Relaxed surfaces of Ba3SrTa2O9 (P63/m)

Miller indices refer to the conventional cell with roughly a = 6.1 Å, c = 15.3 Å. A slab's termination, or an adsorbate's site, needn't be the most stable one. Unless it was free, the lattice is the bulk crystal's, which may come from another functional.

A (10-14) slab (24 Ba, 72 O, 8 Sr and 16 Ta atoms), relaxed in r2SCAN with the first 46 atoms held:
120
Lattice="6.0837 0 0 0 26.1404 0 0 0 28.2112" pbc="T T F"
Ba 0 13.074 11.958
O 4.655 7.226 12.067
Ba 3.042 19.712 12.097
Ta 0 0.324 12.394
O 5.799 15.877 12.406
O 0.382 19.809 12.424
Ba 3.042 2.615 12.547
Sr 0 9.15 12.547
Ba 3.042 15.685 12.547
Sr 0 22.22 12.547
O 0.285 2.422 12.688
Ta 0 17.975 12.7
O 5.701 24.631 12.67
O 1.429 11.073 13.027
Ba 3.042 24.728 12.997
Ba 0 5.226 13.136
O 2.66 5.508 13.328
O 4.272 10.539 13.419
Ta 3.042 11.979 13.433
O 4.471 18.091 13.685
O 4.627 0.786 13.889
O 1.87 13.664 14.03
O 1.231 17.557 14.077
O 1.811 22.635 14.134
O 1.172 0.388 14.181
O 4.499 13.266 14.322
O 4.655 22.101 14.526
Ta 0 2.073 14.778
O 4.853 3.513 14.792
O 0.382 8.544 14.883
Ba 3.042 8.826 15.075
O 1.613 2.979 15.184
Ba 0 15.464 15.214
O 2.757 11.629 15.523
O 3.424 15.562 15.541
Ta 3.042 22.217 15.511
Sr 3.042 4.902 15.664
Ba 0 11.437 15.664
Sr 3.042 17.972 15.664
Ba 0 24.507 15.664
Ta 3.042 13.728 15.817
O 2.66 20.383 15.787
O 3.327 24.315 15.805
O 4.471 6.826 16.145
Ba 0 20.481 16.114
Ba 3.042 0.978 16.254
O 1.513 4.635 8.139
O 4.589 11.717 8.138
O 4.552 4.354 8.298
O 0.328 9.056 8.448
O 0.365 17.295 8.711
O 4.741 22.144 8.655
Ta 5.906 10.759 9.007
Ba 2.997 17.457 9.039
Ba 6.031 6.471 9.132
O 2.689 24.027 9.107
Ta 2.97 4.513 9.244
Sr 3.12 13.287 9.406
O 2.872 20.23 9.444
Sr 3.029 0.34 9.496
O 1.381 11.654 9.474
Ba 0.032 19.96 9.514
Ba 0.062 24.083 9.496
O 3.259 6.552 9.566
Ba 2.868 9.185 9.742
Ta 3.129 22.19 9.663
O 2.71 2.624 9.763
O 4.471 15.375 9.823
Ba 6.071 3.031 9.894
O 1.337 14.943 10.18
Ta 0.004 16.27 10.248
O 1.204 22.14 10.37
O 5.1 10.442 10.629
O 4.935 0.515 10.858
O 1.549 4.99 10.881
O 4.885 17.95 10.936
O 4.229 4.623 11.118
O 1.472 17.575 11.218
O 3.923 22.298 11.332
O 1.597 0.1 11.354
O 1.853 7.801 11.614
Ta 3.051 6.294 11.655
O 3.4 12.92 11.806
O 5.726 1.132 16.406
O 1.189 6.251 16.597
Ta 6.075 7.758 16.556
O 1.445 13.952 16.858
O 5.202 17.895 16.879
O 1.57 22.618 16.993
O 4.896 9.429 17.093
O 1.493 9.061 17.33
O 4.24 22.243 17.275
O 4.19 13.537 17.353
O 4.026 3.61 17.582
O 1.838 18.052 17.841
Ta 3.038 23.922 17.963
O 1.705 25.25 18.031
Ba 3.055 11.021 18.317
O 0.332 11.427 18.449
O 4.654 24.817 18.388
Ba 0.174 4.867 18.469
Ta 5.997 18.002 18.548
O 5.866 7.5 18.645
O 1.661 2.398 18.737
Sr 0.013 13.712 18.715
Ba 2.98 16.109 18.715
Ba 3.01 20.232 18.697
Sr 6.005 0.765 18.805
O 0.17 19.962 18.767
Ta 0.072 9.539 18.967
Ba 3.095 7.58 19.079
O 0.353 16.165 19.104
Ta 3.219 3.293 19.204
Ba 0.045 22.735 19.172
O 2.677 22.897 19.5
O 4.385 18.049 19.556
O 2.714 4.996 19.763
O 4.574 9.698 19.913
O 4.537 2.335 20.073
O 1.529 9.417 20.072

A (10-14) slab (24 Ba, 72 O, 8 Sr and 16 Ta atoms), relaxed in r2SCAN with the first 46 atoms held:
120
Lattice="6.0837 0 0 0 26.1404 0 0 0 28.3725" pbc="T T F"
Ba 0 13.074 12.015
O 4.655 7.226 12.124
Ba 3.042 19.712 12.155
Ta 0 0.324 12.452
O 5.799 15.877 12.463
O 0.382 19.809 12.481
Ba 3.042 2.615 12.604
Sr 0 9.15 12.604
Ba 3.042 15.685 12.604
Sr 0 22.22 12.604
O 0.285 2.422 12.745
O 5.701 24.631 12.727
Ta 0 17.975 12.757
O 1.429 11.073 13.085
Ba 3.042 24.728 13.054
Ba 0 5.226 13.194
O 2.66 5.508 13.385
O 4.272 10.539 13.476
Ta 3.042 11.979 13.491
O 4.471 18.091 13.742
O 4.627 0.786 13.946
O 1.87 13.664 14.087
O 1.231 17.557 14.134
O 1.172 0.388 14.238
O 1.811 22.635 14.191
O 4.499 13.266 14.379
O 4.655 22.101 14.583
Ta 0 2.073 14.835
O 4.853 3.513 14.849
O 0.382 8.544 14.941
Ba 3.042 8.826 15.132
O 1.613 2.979 15.241
Ba 0 15.464 15.272
O 2.757 11.629 15.58
O 3.424 15.562 15.598
Ta 3.042 22.217 15.569
Sr 3.042 4.902 15.721
Ba 0 11.437 15.721
Sr 3.042 17.972 15.721
Ba 0 24.507 15.721
O 2.66 20.383 15.844
Ta 3.042 13.728 15.874
O 3.327 24.315 15.862
O 4.471 6.826 16.202
Ba 0 20.481 16.171
Ba 3.042 0.978 16.311
O 1.422 4.695 8.242
O 4.432 4.495 8.342
O 0.55 0.35 8.536
O 4.607 21.977 8.623
O 0.434 17.154 8.724
Ta 0.165 10.819 8.81
O 1.918 11.29 8.913
Ba 3.008 17.64 9.064
Ta 2.883 4.537 9.341
Ba 5.912 6.344 9.341
Sr 2.81 0.343 9.381
O 5.154 12.101 9.437
Ba 5.932 24.307 9.408
Ba 6.012 2.611 9.479
Sr 3.082 13.478 9.506
Ba 0.015 20.08 9.543
O 3.091 24.085 9.532
O 2.778 20.135 9.565
O 3.131 6.759 9.694
O 5.982 9.325 9.821
Ta 3.124 22.187 9.784
O 2.689 2.726 9.858
O 4.41 15.418 9.913
Ba 3.143 9.231 10.288
O 1.205 14.756 10.328
Ta 0.005 16.265 10.303
O 1.186 22.215 10.292
O 1.498 5.143 10.985
O 4.94 17.92 10.966
O 4.798 0.61 11.1
O 4.186 4.744 11.151
O 1.483 17.467 11.263
O 3.951 22.044 11.436
O 1.613 0.183 11.492
Ta 3.015 6.295 11.722
O 3.362 12.8 11.82
O 1.973 7.947 12.027
O 5.727 1.485 16.65
Ta 0.044 7.658 16.59
O 1.25 6.266 16.656
O 1.46 13.671 16.972
O 4.703 9.633 17.133
O 1.565 22.716 17.052
O 4.278 13.262 17.27
O 4.794 18.31 17.323
O 4.202 22.323 17.352
O 1.247 9.109 17.52
O 1.455 17.895 17.515
Ba 0.088 3.959 17.71
O 3.627 4.492 18.009
Ta 3.042 23.949 17.998
O 1.782 25.407 17.952
Ba 2.7 11.235 18.256
O 4.668 24.9 18.397
O 5.714 7.55 18.687
O 0.235 20.21 18.73
Ta 5.562 9.514 18.794
Sr 5.99 13.895 18.79
Ba 2.972 20.181 18.789
O 1.821 2.397 18.904
Ta 0.002 18.189 18.946
Sr 0.057 0.569 18.955
Ba 3.009 6.992 19.015
O 5.799 16.122 18.965
O 0.241 11.224 19.11
Ba 3.067 16.582 19.144
Ba 0.029 22.619 19.265
Ta 3.214 3.476 19.514
O 2.631 23.062 19.587
O 4.837 2.61 19.734
O 4.016 9.501 19.79
O 4.486 18.405 19.975
O 1.456 18.156 20.153
O 2.71 4.907 20.546

A (0001) slab (12 Ba, 36 O, 4 Sr and 8 Ta atoms), relaxed in r2SCAN with the first 22 atoms held:
60
Lattice="6.0837 0 0 0 10.5374 0 0 0 31.2654" pbc="T T F"
Ta 3.042 1.756 13.245
Ta 0 7.025 13.245
Ba 0 3.512 13.786
Ba 3.042 8.781 13.786
O 4.272 0.604 14.108
O 1.429 1.266 14.108
O 3.424 3.398 14.108
O 1.231 5.873 14.108
O 4.471 6.535 14.108
O 0.382 8.667 14.108
Sr 0 0 15.633
Sr 3.042 5.269 15.633
O 5.701 1.871 17.158
O 1.613 4.002 17.158
O 4.853 4.664 17.158
O 2.66 7.139 17.158
O 4.655 9.271 17.158
O 1.811 9.933 17.158
Ba 3.042 1.756 17.479
Ba 0 7.025 17.479
Ta 0 3.512 18.021
Ta 3.042 8.781 18.021
Sr 6.029 0.048 8.14
O 4.115 0.493 9.286
O 1.313 1.361 9.381
O 3.482 3.338 9.449
O 0.376 8.759 9.393
O 1.284 5.95 9.503
O 4.51 6.528 9.474
Ba 6.058 3.689 9.818
Ba 3.041 8.638 9.936
Ta 3.003 1.758 10.256
Ta 0.011 7.056 10.268
Ba 3.034 5.269 11.584
O 4.481 2.206 11.732
O 1.863 2.745 11.744
O 2.729 0.225 11.762
O 5.813 5.532 11.766
O 1.459 7.595 11.795
O 4.915 8.068 11.788
Ba 0.009 10.53 11.875
Ba 3.033 5.276 19.39
O 1.179 2.523 19.522
O 4.645 3.063 19.533
O 0.313 5.043 19.504
O 4.21 7.738 19.478
O 1.583 8.211 19.471
O 3.313 10.274 19.499
Ba 0.008 -0.001 19.681
Ta 0.039 3.51 21.01
Ta 3.031 8.75 20.997
Ba 0.001 7.168 21.33
Ba 3.068 1.579 21.448
O 5.644 1.931 21.816
O 4.616 9.278 21.792
O 1.758 9.856 21.762
O 1.729 3.907 21.885
O 2.666 7.047 21.872
O 5.01 4.776 21.979
Sr 3.097 5.221 23.125

A (10-11) slab (18 Ba, 54 O, 6 Sr and 12 Ta atoms), relaxed in r2SCAN with the first 35 atoms held:
90
Lattice="6.0837 0 0 3.0419 16.3382 0 0 0 31.2331" pbc="T T F"
O 6.466 15.48 12.892
Ba 3.042 15.821 12.887
Sr 3.042 5.621 13.123
Ba 6.084 11.759 13.359
O 2.66 12.1 13.354
O 1.87 1.152 14.249
Ba 6.084 3.306 14.19
O 4.853 6.869 14.187
O 3.424 3.574 14.402
Ba 3.042 9.28 14.37
O 6.369 9.204 14.595
O 4.499 0.993 14.716
Ta 6.084 15.767 14.724
O 1.613 6.656 14.814
O 4.471 14.792 14.91
O 7.314 14.579 15.536
Ta 6.084 7.315 15.555
Sr 3.042 12.94 15.617
Ta 3.042 2.227 15.678
O 4.853 11.302 15.697
O 7.697 11.088 16.324
O 1.429 2.886 16.419
O 4.627 8.549 16.517
Ta 6.084 10.113 16.509
O 2.757 0.339 16.638
O 5.701 5.969 16.831
Ba 6.084 0.262 16.863
O 4.272 2.673 17.046
Ba 3.042 6.236 17.043
O 7.256 8.39 16.984
O 3.424 13.781 17.879
Ba 6.084 14.122 17.874
Sr 6.084 3.922 18.11
Ba 3.042 10.06 18.346
O 5.701 10.401 18.341
O 0.584 0.9 8.019
Ba 3.01 1.724 8.116
O 4.964 2.984 9.352
Ba 3.102 6.037 9.426
O 1.654 8.505 9.485
Ta 6.082 1.226 9.741
O 6.69 5.547 9.698
Ba 6.032 10.598 9.681
O 4.37 0.327 9.812
O 1.476 2.783 9.842
O 4.515 8.308 9.832
O 3.291 10.933 9.763
Ta 2.983 9.117 10.643
Sr 6.041 14.749 10.605
O 1.204 0.085 10.692
Ta 6.121 4.068 10.661
O 7.57 12.911 10.856
O 4.512 4.882 11.359
O 4.479 13.085 11.405
Ta 2.981 11.957 11.474
O 5.721 2.127 11.741
O 7.636 10.226 11.681
Ba 6.104 7.536 11.759
Ba 3.037 2.068 11.863
O 2.749 7.662 11.92
O 4.265 10.213 12.02
O 1.163 4.404 12.203
Ba 3.055 1.683 19.094
Ba 6.091 7.563 19.237
O 7.907 15.749 19.342
O 1.784 4.954 19.426
O 3.268 7.406 19.616
O 6.22 2.04 19.685
Ta 3.105 14.082 19.736
O 4.684 4.972 19.777
O 4.475 15.893 19.767
O 7.674 12.996 20.015
O 4.63 13.134 20.35
Sr 6.074 11.173 20.522
Ta 3.122 5.622 20.628
O 7.775 9.445 20.691
Ta 6.072 0.538 20.878
O 4.621 9.4 21.396
Ba 6.296 4.172 21.538
Ba 6.246 14.888 21.474
O 4.297 1.022 21.558
O 1.563 6.724 21.579
Ta 3.002 8.4 21.599
O 2.859 15.024 21.612
O 2.899 4.13 21.897
O 4.238 6.715 21.974
O 1.042 1.35 22.253
Sr 3.035 2.181 23.044
Ba 6.099 8.097 23.097
O 2.505 8.733 23.339

A (10-13) slab (18 Ba, 54 O, 6 Sr and 12 Ta atoms), relaxed in r2SCAN with the first 34 atoms held:
90
Lattice="6.0837 0 0 3.0419 22.1136 0 0 0 26.7625" pbc="T T F"
O 2.66 4.046 11.367
Ba 3.042 21.209 11.493
Sr 3.042 1.642 11.585
Ba 6.084 4.189 11.676
O 6.466 21.352 11.803
O 3.424 14.311 12.141
O 1.585 6.491 12.25
Ba 6.084 14.618 12.29
O 5.799 17.456 12.339
Ta 6.084 19.575 12.334
Ba 3.042 17.286 12.506
O 4.214 6.138 12.595
O 1.811 9.317 12.76
Ta 3.042 7.89 12.948
O 4.853 2.277 13.097
O 4.655 8.844 13.223
O 4.471 19.828 13.294
Sr 6.084 10.816 13.427
O 1.613 1.804 13.561
O 7.513 12.788 13.631
O 7.314 19.355 13.757
Ta 3.042 13.741 13.906
O 4.272 12.315 14.095
Ba 3.042 4.346 14.348
O 7.954 15.494 14.259
Ta 6.084 2.057 14.52
O 6.369 4.176 14.515
Ba 6.084 7.014 14.564
O 4.499 15.141 14.604
O 2.66 7.321 14.713
O 5.701 0.28 15.051
Ba 6.084 17.443 15.178
Sr 3.042 19.99 15.269
Ba 3.042 0.423 15.361
O 6.268 2.514 7.635
O 8.927 21.322 7.988
Sr 6.206 4.835 8.144
O 5.248 10.072 8.281
Ba 3.088 8.952 8.397
O 6.333 18.32 8.464
Ta 6.114 0.953 8.64
Ba 2.933 18.336 8.759
Ba 6.212 20.907 9.035
O 4.393 12.568 9.323
O 1.753 5.961 9.351
Ta 5.916 11.443 9.496
O 1.504 10.202 9.565
Sr 2.953 14.406 9.722
O 1.457 0.754 9.81
O 4.684 1.077 9.777
O 4.663 5.442 9.768
O 4.46 16.523 9.842
O 7.159 12.881 9.963
O 7.464 16.331 10.201
Ta 6.02 17.525 10.157
O 4.807 19.29 10.564
Ta 3.048 5.832 10.778
O 3.356 7.838 10.774
Ba 6.159 8.204 10.84
O 7.505 19.072 10.817
O 5.377 10.749 11.125
Ba 2.878 11.362 11.39
O 3.45 17.578 15.417
O 6.673 9.831 15.475
Ba 3.112 10.572 15.77
O 4.628 2.64 15.918
O 2.736 13.698 15.925
Ta 3.034 15.795 16.095
O 1.209 2.367 16.224
Ba 6.114 13.653 16.239
O 4.675 5.376 16.551
Ta 6.081 4.135 16.673
O 1.579 5.126 16.911
O 7.45 16 16.883
O 4.657 20.88 16.922
O 4.64 8.844 16.968
O 7.605 20.549 17.192
Sr 2.937 7.271 17.257
Ta 6.188 10.011 17.277
O 7.488 11.534 17.498
O 4.205 15.335 17.456
O 4.834 11.512 17.552
Ba 6.014 0.679 17.858
Ba 3.103 3.301 18.123
O 1.223 8.764 18.095
Ta 6.067 20.938 18.188
O 3.221 0.72 18.336
O 5.773 3.354 18.35
Ba 3.134 13.06 18.458
O 5.787 20.137 19.733
